Relaxed structures: R-3m RbTmS2(0001) on Fm-3m CaS(100)

6 cells of RbTmS2(0001) on 5 of CaS(100), with [11-20] along [011]; the film is strained by +0.9% and −2.9% in the plane and +0.5% along its normal. The learned potential PET-MAD placed the film on the substrate, for up to three pairs of terminations. DFT then relaxed up to 6 Å on each side of the interface, with the rest of the substrate held and the rest of the film rigid, and the same atoms of each slab alone.

The interface (35 Ca, 18 Rb, 71 S and 18 Tm atoms), relaxed in r2SCAN+rVV10:
142
Lattice="4.0193 0 0 0 20.0965 0 0 0 57.6" pbc="T T F"
S 2.013 2.008 7.163
Ca 0.003 4.017 7.244
S 2.013 6.027 7.163
Ca 0.003 8.036 7.244
S 2.013 10.046 7.163
Ca 0.003 12.055 7.244
S 2.013 14.066 7.163
Ca 0.003 16.074 7.244
S 2.013 18.085 7.163
Ca 0.003 20.094 7.244
S 0.001 -0.001 10.038
Ca 2.012 2.009 10.003
S 0.001 4.019 10.038
Ca 2.012 6.028 10.003
S 0.001 8.038 10.038
Ca 2.012 10.048 10.003
S 0.001 12.057 10.038
Ca 2.012 14.067 10.003
S 0.001 16.076 10.038
Ca 2.012 18.086 10.003
Ca 0 0 12.86
S 2.01 2.01 12.86
Ca 0 4.019 12.86
S 2.01 6.029 12.86
Ca 0 8.039 12.86
S 2.01 10.048 12.86
Ca 0 12.058 12.86
S 2.01 14.068 12.86
Ca 0 16.077 12.86
S 2.01 18.087 12.86
S 0 0 15.703
Ca 2.01 2.01 15.703
S 0 4.019 15.703
Ca 2.01 6.029 15.703
S 0 8.039 15.703
Ca 2.01 10.048 15.703
S 0 12.058 15.703
Ca 2.01 14.068 15.703
S 0 16.077 15.703
Ca 2.01 18.087 15.703
Ca 0 0 18.544
S 2.01 2.01 18.544
Ca 0 4.019 18.544
S 2.01 6.029 18.544
Ca 0 8.039 18.544
S 2.01 10.048 18.544
Ca 0 12.058 18.544
S 2.01 14.068 18.544
Ca 0 16.077 18.544
S 2.01 18.087 18.544
Ca 2.009 2.005 21.386
S 4.019 4.023 21.366
Ca 2.009 6.037 21.404
S 4.019 8.038 21.416
Ca 2.009 10.04 21.405
S 4.019 12.053 21.367
Ca 2.009 14.071 21.385
S 4.019 16.081 21.392
Ca 2.009 18.087 21.409
S 4.019 20.093 21.393
Ca 4.018 4.003 24.114
Ca 4.018 12.074 24.115
Ca 4.018 0.026 24.182
S 2.008 2.023 24.235
Ca 4.018 8.037 24.232
S 2.008 14.055 24.234
Ca 4.018 16.05 24.177
S 2.008 6.008 24.292
S 2.008 10.066 24.294
S 2.008 18.086 24.302
Rb 1.994 4.683 27.905
Rb 1.994 11.32 27.917
Rb 1.994 18.041 27.928
S 1.994 0.234 29.975
S 4.003 3.574 29.967
S 1.993 6.944 29.974
S 4.003 10.263 29.985
S 1.993 13.629 29.976
S 4.003 16.959 29.987
Tm 1.994 2.465 31.433
Tm 4.003 5.85 31.437
Tm 4.003 12.549 31.44
Tm 1.993 15.855 31.447
Tm 4.003 19.247 31.442
Tm 1.994 9.162 31.452
S 4.003 1.395 32.912
S 1.994 4.729 32.905
S 4.003 8.087 32.922
S 1.994 11.428 32.913
S 4.003 14.785 32.923
S 1.994 18.126 32.912
Rb 1.994 0.315 35.268
Rb 4.003 3.665 35.268
Rb 1.994 7.014 35.268
Rb 4.003 10.364 35.268
Rb 1.994 13.713 35.268
Rb 4.003 17.062 35.268
S 1.993 2.533 37.619
S 4.002 5.882 37.619
S 1.993 9.231 37.619
S 4.002 12.581 37.619
S 1.993 15.93 37.619
S 4.002 19.28 37.619
Tm 4.003 1.432 39.091
Tm 1.994 4.782 39.091
Tm 4.003 8.131 39.091
Tm 1.994 11.48 39.091
Tm 4.003 14.83 39.091
Tm 1.994 18.179 39.091
S 1.993 0.33 40.564
S 4.003 3.679 40.564
S 1.993 7.029 40.564
S 4.003 10.378 40.564
S 1.993 13.728 40.564
S 4.003 17.077 40.564
Rb 1.994 2.548 42.912
Rb 4.003 5.898 42.912
Rb 1.994 9.247 42.912
Rb 4.003 12.597 42.912
Rb 1.994 15.946 42.912
Rb 4.003 19.295 42.912
S 4 1.455 45.241
S 1.991 4.821 45.244
S 4 8.154 45.241
S 1.991 11.52 45.244
S 4 14.853 45.241
S 1.991 18.219 45.244
Tm 1.99 0.379 46.771
Tm 4 3.699 46.762
Tm 1.99 7.078 46.771
Tm 4 10.398 46.762
Tm 1.99 13.777 46.771
Tm 4 17.097 46.762
S 1.993 2.616 48.271
S 4.001 5.979 48.28
S 1.993 9.315 48.271
S 4.001 12.678 48.28
S 1.993 16.013 48.271
S 4.001 19.377 48.28
Rb 1.993 4.875 50.358
Rb 1.993 11.574 50.358
Rb 1.993 18.273 50.358

The strained slab of R-3m RbTmS2(0001) alone (18 Rb, 36 S and 18 Tm atoms), relaxed in r2SCAN+rVV10:
72
Lattice="4.0193 0 0 0 20.0965 0 0 0 35.84" pbc="T T F"
Rb 1.994 4.667 6.776
Rb 1.994 11.366 6.776
Rb 1.994 18.064 6.776
S 1.994 0.248 8.802
S 4.003 3.576 8.806
S 1.994 6.947 8.802
S 4.003 10.275 8.806
S 1.994 13.646 8.802
S 4.003 16.974 8.806
Tm 1.994 2.47 10.275
Tm 4.003 5.859 10.271
Tm 1.994 9.169 10.275
Tm 4.003 12.558 10.271
Tm 1.994 15.868 10.275
Tm 4.003 19.257 10.271
S 4.003 1.4 11.746
S 1.994 4.737 11.737
S 4.003 8.099 11.746
S 1.994 11.436 11.737
S 4.003 14.798 11.746
S 1.994 18.135 11.737
Rb 1.994 0.319 14.1
Rb 4.004 3.668 14.1
Rb 1.994 7.018 14.1
Rb 4.004 10.367 14.1
Rb 1.994 13.716 14.1
Rb 4.004 17.066 14.1
S 1.993 2.536 16.451
S 4.003 5.885 16.451
S 1.993 9.235 16.451
S 4.003 12.584 16.451
S 1.993 15.934 16.451
S 4.003 19.283 16.451
Tm 4.004 1.435 17.923
Tm 1.994 4.785 17.923
Tm 4.004 8.134 17.923
Tm 1.994 11.484 17.923
Tm 4.004 14.833 17.923
Tm 1.994 18.183 17.923
S 1.994 0.333 19.396
S 4.003 3.683 19.396
S 1.994 7.032 19.396
S 4.003 10.382 19.396
S 1.994 13.731 19.396
S 4.003 17.081 19.396
Rb 1.994 2.552 21.744
Rb 4.004 5.901 21.744
Rb 1.994 9.251 21.744
Rb 4.004 12.6 21.744
Rb 1.994 15.949 21.744
Rb 4.004 19.299 21.744
S 4.001 1.459 24.073
S 1.992 4.824 24.076
S 4.001 8.158 24.073
S 1.992 11.523 24.076
S 4.001 14.856 24.073
S 1.992 18.222 24.076
Tm 1.991 0.383 25.603
Tm 4 3.702 25.595
Tm 1.991 7.082 25.603
Tm 4 10.401 25.595
Tm 1.991 13.78 25.603
Tm 4 17.1 25.595
S 1.994 2.619 27.104
S 4.002 5.982 27.112
S 1.994 9.318 27.104
S 4.002 12.681 27.112
S 1.994 16.017 27.104
S 4.002 19.38 27.112
Rb 1.993 4.878 29.19
Rb 1.993 11.577 29.19
Rb 1.993 18.276 29.19
